Relaxed structures from a DFT study of CH3OH adsorbed on Mo(111)

They can include metastable forms and reference structures, such as a clean host or a free molecule. Learned potentials proposed many of the starting structures, and made any amorphous part.

A slab (CH4Mo84O), relaxed in rev-vdW-DF2 with the first 42 atoms held:
90
Lattice="11.7814 0 0 -5.8907 10.203 0 0 0 27.5" pbc="T T F"
Mo 9.257 0.486 6
Mo 1.683 1.943 6
Mo 5.891 3.401 6
Mo -1.683 4.859 6
Mo 2.525 6.316 6
Mo 6.732 7.774 6
Mo -0.841 9.231 6
Mo 6.732 0.972 6.909
Mo -0.841 2.429 6.909
Mo 3.366 3.887 6.909
Mo 7.574 5.344 6.909
Mo 0 6.802 6.909
Mo 4.208 8.26 6.909
Mo -3.366 9.717 6.909
Mo 0 0 7.818
Mo 4.208 1.458 7.818
Mo 8.415 2.915 7.818
Mo 0.842 4.373 7.818
Mo 5.049 5.83 7.818
Mo -2.525 7.288 7.818
Mo 1.683 8.745 7.818
Mo 9.257 0.486 8.727
Mo 1.683 1.943 8.727
Mo 5.891 3.401 8.727
Mo -1.683 4.859 8.727
Mo 2.525 6.316 8.727
Mo 6.732 7.774 8.727
Mo -0.841 9.231 8.727
Mo 6.732 0.972 9.636
Mo -0.841 2.429 9.636
Mo 3.366 3.887 9.636
Mo 7.574 5.344 9.636
Mo 0 6.802 9.636
Mo 4.208 8.26 9.636
Mo -3.366 9.717 9.636
Mo 0 0 10.545
Mo 4.208 1.458 10.545
Mo 8.415 2.915 10.545
Mo 0.842 4.373 10.545
Mo 5.049 5.83 10.545
Mo -2.525 7.288 10.545
Mo 1.683 8.745 10.545
Mo 9.258 0.487 11.465
Mo 1.685 1.942 11.464
Mo 5.891 3.401 11.465
Mo -1.686 4.861 11.464
Mo 2.526 6.318 11.464
Mo 6.733 7.775 11.466
Mo -0.842 9.232 11.466
Mo 6.731 0.967 12.401
Mo -0.841 2.428 12.403
Mo 3.361 3.883 12.402
Mo 7.572 5.342 12.402
Mo -0.003 6.797 12.397
Mo 4.205 8.255 12.402
Mo -3.369 9.713 12.406
Mo 11.775 0.001 13.287
Mo 4.203 1.458 13.287
Mo 8.414 2.916 13.286
Mo 0.835 4.375 13.261
Mo 5.044 5.829 13.286
Mo -2.527 7.29 13.29
Mo 1.672 8.742 13.287
Mo 9.244 0.48 14.296
Mo 1.672 1.954 14.301
Mo 5.892 3.4 14.299
Mo -1.674 4.862 14.295
Mo 2.503 6.305 14.296
Mo 6.726 7.776 14.305
Mo -0.855 9.239 14.307
Mo 6.732 0.968 15.022
Mo -0.846 2.431 15.021
Mo 3.357 3.89 15.017
Mo 7.575 5.342 15.021
Mo -0.003 6.789 15.027
Mo 4.193 8.247 15.018
Mo -3.377 9.724 15.034
Mo 4.208 1.461 15.733
Mo 8.412 2.912 15.736
Mo 5.041 5.823 15.734
Mo -2.536 7.288 15.741
Mo 1.671 8.74 15.739
Mo 5.87 10.195 15.735
Mo 0.82 4.398 15.798
H 1.386 2.481 17.453
O 1.131 3.378 17.787
H 3.101 3.764 18.417
C 2.069 3.825 18.798
H 1.821 4.87 19.018
H 1.948 3.212 19.702

A slab (CH4Mo84O), relaxed in rev-vdW-DF2 with the first 42 atoms held:
90
Lattice="11.7814 0 0 -5.8907 10.203 0 0 0 27.5" pbc="T T F"
Mo 9.257 0.486 6
Mo 1.683 1.943 6
Mo 5.891 3.401 6
Mo -1.683 4.859 6
Mo 2.525 6.316 6
Mo 6.732 7.774 6
Mo -0.841 9.231 6
Mo 6.732 0.972 6.909
Mo -0.841 2.429 6.909
Mo 3.366 3.887 6.909
Mo 7.574 5.344 6.909
Mo 0 6.802 6.909
Mo 4.208 8.26 6.909
Mo -3.366 9.717 6.909
Mo 0 0 7.818
Mo 4.208 1.458 7.818
Mo 8.415 2.915 7.818
Mo 0.842 4.373 7.818
Mo 5.049 5.83 7.818
Mo -2.525 7.288 7.818
Mo 1.683 8.745 7.818
Mo 9.257 0.486 8.727
Mo 1.683 1.943 8.727
Mo 5.891 3.401 8.727
Mo -1.683 4.859 8.727
Mo 2.525 6.316 8.727
Mo 6.732 7.774 8.727
Mo -0.841 9.231 8.727
Mo 6.732 0.972 9.636
Mo -0.841 2.429 9.636
Mo 3.366 3.887 9.636
Mo 7.574 5.344 9.636
Mo 0 6.802 9.636
Mo 4.208 8.26 9.636
Mo -3.366 9.717 9.636
Mo 0 0 10.545
Mo 4.208 1.458 10.545
Mo 8.415 2.915 10.545
Mo 0.842 4.373 10.545
Mo 5.049 5.83 10.545
Mo -2.525 7.288 10.545
Mo 1.683 8.745 10.545
Mo 9.254 0.486 11.464
Mo 1.685 1.946 11.464
Mo 5.89 3.401 11.466
Mo -1.683 4.86 11.466
Mo 2.526 6.316 11.466
Mo 6.733 7.77 11.464
Mo -0.841 9.232 11.465
Mo 6.731 0.967 12.401
Mo -0.842 2.422 12.402
Mo 3.364 3.881 12.405
Mo 7.569 5.338 12.403
Mo -0.002 6.798 12.402
Mo 4.207 8.254 12.398
Mo -3.372 9.712 12.402
Mo 4.202 1.455 13.288
Mo 8.412 2.913 13.286
Mo 0.834 4.371 13.287
Mo 5.04 5.829 13.29
Mo -2.533 7.289 13.285
Mo 1.683 8.742 13.288
Mo 5.883 10.197 13.26
Mo 9.266 0.476 14.298
Mo 1.666 1.932 14.299
Mo 5.879 3.397 14.306
Mo -1.695 4.864 14.3
Mo 2.512 6.305 14.306
Mo 6.712 7.782 14.296
Mo -0.843 9.229 14.297
Mo 6.738 0.967 15.019
Mo -0.85 2.421 15.017
Mo 3.353 3.876 15.034
Mo 7.564 5.346 15.021
Mo -0.009 6.805 15.022
Mo 4.208 8.263 15.028
Mo -3.378 9.713 15.019
Mo 4.205 1.446 15.735
Mo 8.409 2.914 15.735
Mo 0.819 4.372 15.733
Mo 5.037 5.823 15.741
Mo -2.538 7.29 15.735
Mo 1.675 8.739 15.739
Mo 5.863 10.169 15.798
H 1.286 1.464 17.462
O 0.66 0.769 17.789
H -0.724 2.218 18.431
C -0.219 1.313 18.806
H 10.816 0.54 19.021
H 0.364 1.536 19.709

A slab (CH4Mo84O), relaxed in rev-vdW-DF2 with the first 42 atoms held:
90
Lattice="11.7814 0 0 -5.8907 10.203 0 0 0 27.5" pbc="T T F"
Mo 9.257 0.486 6
Mo 1.683 1.943 6
Mo 5.891 3.401 6
Mo -1.683 4.859 6
Mo 2.525 6.316 6
Mo 6.732 7.774 6
Mo -0.841 9.231 6
Mo 6.732 0.972 6.909
Mo -0.841 2.429 6.909
Mo 3.366 3.887 6.909
Mo 7.574 5.344 6.909
Mo 0 6.802 6.909
Mo 4.208 8.26 6.909
Mo -3.366 9.717 6.909
Mo 0 0 7.818
Mo 4.208 1.458 7.818
Mo 8.415 2.915 7.818
Mo 0.842 4.373 7.818
Mo 5.049 5.83 7.818
Mo -2.525 7.288 7.818
Mo 1.683 8.745 7.818
Mo 9.257 0.486 8.727
Mo 1.683 1.943 8.727
Mo 5.891 3.401 8.727
Mo -1.683 4.859 8.727
Mo 2.525 6.316 8.727
Mo 6.732 7.774 8.727
Mo -0.841 9.231 8.727
Mo 6.732 0.972 9.636
Mo -0.841 2.429 9.636
Mo 3.366 3.887 9.636
Mo 7.574 5.344 9.636
Mo 0 6.802 9.636
Mo 4.208 8.26 9.636
Mo -3.366 9.717 9.636
Mo 0 0 10.545
Mo 4.208 1.458 10.545
Mo 8.415 2.915 10.545
Mo 0.842 4.373 10.545
Mo 5.049 5.83 10.545
Mo -2.525 7.288 10.545
Mo 1.683 8.745 10.545
Mo 9.257 0.487 11.466
Mo 1.684 1.943 11.466
Mo 5.891 3.398 11.465
Mo -1.683 4.859 11.465
Mo 2.521 6.317 11.464
Mo 6.734 7.776 11.464
Mo -0.842 9.232 11.466
Mo 6.728 0.966 12.403
Mo -0.844 2.424 12.402
Mo 3.364 3.882 12.398
Mo 7.568 5.34 12.401
Mo -0.001 6.797 12.401
Mo 4.206 8.251 12.403
Mo -3.368 9.711 12.405
Mo 4.198 1.456 13.291
Mo 8.407 2.916 13.285
Mo 0.841 4.368 13.287
Mo 5.041 5.825 13.26
Mo -2.53 7.285 13.287
Mo 1.679 8.744 13.286
Mo 5.883 10.2 13.288
Mo 9.245 0.489 14.299
Mo 1.671 1.93 14.306
Mo 5.87 3.411 14.298
Mo -1.682 4.855 14.297
Mo 2.532 6.306 14.295
Mo 6.717 7.76 14.3
Mo -0.852 9.229 14.305
Mo 6.723 0.974 15.021
Mo -0.85 2.43 15.022
Mo 3.366 3.89 15.028
Mo 7.563 5.339 15.017
Mo 0.005 6.798 15.018
Mo 4.2 8.25 15.019
Mo -3.378 9.705 15.034
Mo 4.197 1.451 15.742
Mo 8.404 2.919 15.734
Mo 0.834 4.365 15.739
Mo -2.525 7.274 15.733
Mo 1.676 8.742 15.736
Mo 5.871 10.2 15.735
Mo 5.016 5.802 15.798
H 6.285 7.338 17.461
O 5.697 6.611 17.789
H 7.353 5.483 18.432
C 6.375 5.829 18.804
H 5.737 4.963 19.014
H 6.495 6.437 19.711

A slab (CH4Mo84O), relaxed in rev-vdW-DF2 with the first 42 atoms held:
90
Lattice="11.7814 0 0 -5.8907 10.203 0 0 0 27.5" pbc="T T F"
Mo 9.257 0.486 6
Mo 1.683 1.943 6
Mo 5.891 3.401 6
Mo -1.683 4.859 6
Mo 2.525 6.316 6
Mo 6.732 7.774 6
Mo -0.841 9.231 6
Mo 6.732 0.972 6.909
Mo -0.841 2.429 6.909
Mo 3.366 3.887 6.909
Mo 7.574 5.344 6.909
Mo 0 6.802 6.909
Mo 4.208 8.26 6.909
Mo -3.366 9.717 6.909
Mo 0 0 7.818
Mo 4.208 1.458 7.818
Mo 8.415 2.915 7.818
Mo 0.842 4.373 7.818
Mo 5.049 5.83 7.818
Mo -2.525 7.288 7.818
Mo 1.683 8.745 7.818
Mo 9.257 0.486 8.727
Mo 1.683 1.943 8.727
Mo 5.891 3.401 8.727
Mo -1.683 4.859 8.727
Mo 2.525 6.316 8.727
Mo 6.732 7.774 8.727
Mo -0.841 9.231 8.727
Mo 6.732 0.972 9.636
Mo -0.841 2.429 9.636
Mo 3.366 3.887 9.636
Mo 7.574 5.344 9.636
Mo 0 6.802 9.636
Mo 4.208 8.26 9.636
Mo -3.366 9.717 9.636
Mo 0 0 10.545
Mo 4.208 1.458 10.545
Mo 8.415 2.915 10.545
Mo 0.842 4.373 10.545
Mo 5.049 5.83 10.545
Mo -2.525 7.288 10.545
Mo 1.683 8.745 10.545
Mo 9.254 0.488 11.464
Mo 1.685 1.946 11.464
Mo 5.892 3.402 11.466
Mo -1.684 4.859 11.466
Mo 2.525 6.317 11.465
Mo 6.734 7.772 11.464
Mo -0.841 9.232 11.465
Mo 6.731 0.97 12.402
Mo -0.844 2.425 12.398
Mo 3.364 3.882 12.402
Mo 7.571 5.34 12.406
Mo -0.001 6.797 12.401
Mo 4.208 8.258 12.403
Mo -3.371 9.713 12.402
Mo 11.775 0.002 13.262
Mo 4.203 1.456 13.286
Mo 8.412 2.918 13.29
Mo 0.831 4.369 13.287
Mo 5.043 5.831 13.287
Mo -2.529 7.289 13.287
Mo 1.681 8.747 13.286
Mo 9.266 0.489 14.296
Mo 1.661 1.932 14.296
Mo 5.884 3.403 14.305
Mo -1.697 4.866 14.307
Mo 2.512 6.311 14.296
Mo 6.721 7.784 14.301
Mo -0.84 9.23 14.299
Mo 6.734 0.97 15.021
Mo -0.845 2.417 15.027
Mo 3.351 3.875 15.018
Mo 7.563 5.351 15.034
Mo 0 6.798 15.022
Mo 4.203 8.261 15.02
Mo -3.375 9.72 15.017
Mo 4.2 1.45 15.735
Mo 8.404 2.915 15.741
Mo 0.829 4.368 15.739
Mo 5.029 5.822 15.734
Mo -2.523 7.292 15.733
Mo 1.68 8.743 15.736
Mo 11.761 0.025 15.798
H 6.44 8.301 17.444
O 6.178 9.196 17.781
H -3.641 9.591 18.429
C -4.677 9.643 18.802
H 0.958 0.482 19.026
H -4.8 9.023 19.701

A slab (CH4Mo84O), relaxed in rev-vdW-DF2 with the first 42 atoms held:
90
Lattice="11.7814 0 0 -5.8907 10.203 0 0 0 27.5" pbc="T T F"
Mo 9.257 0.486 6
Mo 1.683 1.943 6
Mo 5.891 3.401 6
Mo -1.683 4.859 6
Mo 2.525 6.316 6
Mo 6.732 7.774 6
Mo -0.841 9.231 6
Mo 6.732 0.972 6.909
Mo -0.841 2.429 6.909
Mo 3.366 3.887 6.909
Mo 7.574 5.344 6.909
Mo 0 6.802 6.909
Mo 4.208 8.26 6.909
Mo -3.366 9.717 6.909
Mo 0 0 7.818
Mo 4.208 1.458 7.818
Mo 8.415 2.915 7.818
Mo 0.842 4.373 7.818
Mo 5.049 5.83 7.818
Mo -2.525 7.288 7.818
Mo 1.683 8.745 7.818
Mo 9.257 0.486 8.727
Mo 1.683 1.943 8.727
Mo 5.891 3.401 8.727
Mo -1.683 4.859 8.727
Mo 2.525 6.316 8.727
Mo 6.732 7.774 8.727
Mo -0.841 9.231 8.727
Mo 6.732 0.972 9.636
Mo -0.841 2.429 9.636
Mo 3.366 3.887 9.636
Mo 7.574 5.344 9.636
Mo 0 6.802 9.636
Mo 4.208 8.26 9.636
Mo -3.366 9.717 9.636
Mo 0 0 10.545
Mo 4.208 1.458 10.545
Mo 8.415 2.915 10.545
Mo 0.842 4.373 10.545
Mo 5.049 5.83 10.545
Mo -2.525 7.288 10.545
Mo 1.683 8.745 10.545
Mo 9.257 0.487 11.465
Mo 1.685 1.942 11.464
Mo 5.891 3.403 11.466
Mo -1.685 4.859 11.463
Mo 2.528 6.318 11.464
Mo 6.733 7.774 11.465
Mo -0.842 9.232 11.465
Mo 6.731 0.967 12.401
Mo -0.84 2.426 12.404
Mo 3.365 3.882 12.398
Mo 7.573 5.34 12.405
Mo 0 6.794 12.401
Mo 4.208 8.254 12.403
Mo -3.369 9.713 12.402
Mo 11.776 0.001 13.286
Mo 4.204 1.462 13.287
Mo 8.413 2.913 13.287
Mo 0.84 4.371 13.261
Mo 5.047 5.826 13.29
Mo -2.527 7.287 13.287
Mo 1.678 8.741 13.285
Mo 9.247 0.479 14.298
Mo 1.677 1.958 14.297
Mo 5.896 3.402 14.307
Mo -1.676 4.855 14.299
Mo 2.514 6.296 14.296
Mo 6.728 7.77 14.305
Mo -0.85 9.237 14.298
Mo 6.724 0.964 15.021
Mo -0.843 2.428 15.021
Mo 3.351 3.887 15.028
Mo 7.58 5.341 15.034
Mo 0 6.795 15.017
Mo 4.197 8.252 15.02
Mo -3.376 9.725 15.018
Mo 4.202 1.457 15.739
Mo 8.407 2.902 15.736
Mo 5.044 5.828 15.741
Mo -2.531 7.297 15.732
Mo 1.669 8.736 15.735
Mo 5.879 10.199 15.735
Mo 0.862 4.363 15.798
H -1.122 4.629 17.453
O -0.194 4.521 17.785
H -0.137 6.53 18.405
C 0.103 5.526 18.788
H 1.177 5.459 18.992
H -0.469 5.307 19.701
